Relaxed structures: I-42d AgInS2(110) on Pm-3m BaSnO3(110)

1 cell of AgInS2(110) on 2 of BaSnO3(110), with [1-1-1] along [1-11]; the film is strained by +3.9% and −0.8% in the plane and −2.1% along its normal. The learned potential PET-MAD placed the film on the substrate, for up to three pairs of terminations. DFT then relaxed up to 6 Å on each side of the interface, with the rest of the substrate held and the rest of the film rigid, and the same atoms of each slab alone.

The interface (11 Ag, 14 Ba, 11 In, 42 O, 22 S and 14 Sn atoms), relaxed in r2SCAN+rVV10:
114
Lattice="4.1233 5.8312 0 -4.1233 5.8312 0 0 0 56" pbc="T T F"
O -2.061 4.471 7.141
O 2.063 4.471 7.141
Ba 0.001 5.684 8.15
Ba 0.001 11.515 8.15
O 0.001 2.621 8.293
O 0.001 8.452 8.293
Sn -2.06 2.974 8.391
Sn 2.063 2.974 8.391
O -2.061 7.136 9.589
O 2.062 7.136 9.589
O -2.065 4.23 9.962
O 2.058 4.23 9.962
O -0.001 0.017 11.221
Sn -2.062 5.826 11.225
O -0.001 5.848 11.221
Sn 2.061 5.826 11.225
Ba -0.003 2.889 11.271
Ba -0.002 8.72 11.271
O -2.062 4.373 12.694
O 2.062 4.373 12.694
O -2.062 7.289 12.694
O 2.062 7.289 12.694
Ba 0 0 14.151
Sn -2.062 2.916 14.151
O 0 2.916 14.151
Sn 2.062 2.916 14.151
Ba 0 5.831 14.151
O 0 8.747 14.151
O -2.062 4.373 15.609
O 2.062 4.373 15.609
O -2.062 7.289 15.609
O 2.062 7.289 15.609
O 0 0 17.067
Ba 0 2.916 17.067
Sn -2.062 5.831 17.067
O 0 5.831 17.067
Sn 2.062 5.831 17.067
Ba 0 8.747 17.067
O -2.062 4.373 18.525
O 2.062 4.373 18.525
O -2.062 7.289 18.525
O 2.062 7.289 18.525
Ba 0 0 19.983
Sn -2.062 2.916 19.983
O 0 2.916 19.983
Sn 2.062 2.916 19.983
Ba 0 5.831 19.983
O 0 8.747 19.983
O -2.062 4.373 21.44
O 2.062 4.373 21.44
O -2.062 7.289 21.44
O 2.062 7.289 21.44
O 0.003 0.022 22.919
Ba -0.011 2.901 22.886
Sn -2.063 5.824 22.904
O -0.003 5.83 22.878
Sn 2.065 5.833 22.898
Ba 0.007 8.749 22.878
O -2.062 4.314 24.281
O 2.055 4.338 24.278
O -2.002 7.209 24.449
O 1.999 7.244 24.398
O 0.011 2.631 25.712
Sn 2.049 2.947 25.747
Sn -2.056 2.923 25.788
Ba 0.019 5.895 25.804
O -0.02 8.766 25.82
Ba 0.043 11.533 26.019
O 1.658 4.305 27.136
O -1.691 4.401 27.096
S 2.256 7.302 27.942
In -0.035 3.327 28.123
S -2.209 7.343 28.183
Ag 0.109 8.289 28.718
In -2.22 5.758 30.094
Ag 1.795 6.01 30.07
S -0.213 10.309 30.165
S -0.169 4.441 30.31
S -2.231 7.296 32.082
S 1.749 7.386 32.225
In -0.282 8.821 32.172
Ag -0.2 2.817 32.304
Ag -2.357 5.897 34.214
In 1.761 5.893 34.211
S -0.338 10.292 34.165
S -0.258 4.452 34.252
In -0.299 2.977 36.245
S 1.803 7.369 36.204
Ag -0.295 8.814 36.238
S -2.398 7.376 36.292
S -0.338 4.461 38.233
In -2.362 5.893 38.279
Ag 1.766 5.897 38.282
S -0.258 10.283 38.32
Ag -0.295 2.983 40.306
S -2.32 7.369 40.272
In -0.299 8.808 40.313
S 1.725 7.376 40.36
Ag -2.357 5.897 42.35
In 1.761 5.893 42.347
S -0.338 10.292 42.301
S -0.258 4.452 42.388
In -0.28 2.998 44.386
S -2.416 7.355 44.42
S 1.814 7.378 44.355
Ag -0.312 8.787 44.386
S -0.311 4.564 46.317
In -2.446 5.836 46.409
S -0.423 10.361 46.429
Ag 1.69 6.252 46.671
Ag -0.474 2.585 47.847
In -0.229 8.37 47.851
S -2.364 7.311 48.374
S 1.671 7.422 48.887

The strained slab of I-42d AgInS2(110) alone (11 Ag, 11 In and 22 S atoms), relaxed in r2SCAN+rVV10:
44
Lattice="4.1233 5.8312 0 -4.1233 5.8312 0 0 0 34.56" pbc="T T F"
S 1.806 7.345 6.669
S -2.394 7.261 7.181
In -0.415 2.488 7.682
Ag -0.16 8.361 7.696
Ag 1.781 6.178 8.876
S -0.227 4.466 9.123
In -2.324 5.787 9.153
S -0.325 10.326 9.236
S -2.341 7.297 11.148
Ag -0.332 2.904 11.17
S 1.668 7.311 11.2
In -0.352 8.77 11.176
Ag -2.389 5.838 13.218
In 1.729 5.834 13.215
S -0.37 10.233 13.17
S -0.29 4.393 13.256
In -0.331 2.918 15.25
S 1.771 7.31 15.209
Ag -0.327 8.756 15.243
S -2.431 7.317 15.296
S -0.37 4.402 17.238
In -2.394 5.834 17.283
Ag 1.734 5.838 17.286
S -0.29 10.225 17.324
Ag -0.327 2.924 19.311
S -2.352 7.31 19.277
In -0.331 8.749 19.318
S 1.693 7.317 19.364
S -0.37 10.233 21.305
S -0.29 4.393 21.392
Ag -2.389 5.838 21.354
In 1.729 5.834 21.351
In -0.312 2.939 23.391
S -2.448 7.296 23.425
S 1.782 7.319 23.36
Ag -0.345 8.729 23.391
S -0.344 4.505 25.321
In -2.478 5.777 25.413
S -0.455 10.302 25.434
Ag 1.658 6.193 25.676
Ag -0.506 2.526 26.851
In -0.261 8.312 26.855
S -2.396 7.253 27.378
S 1.639 7.363 27.892
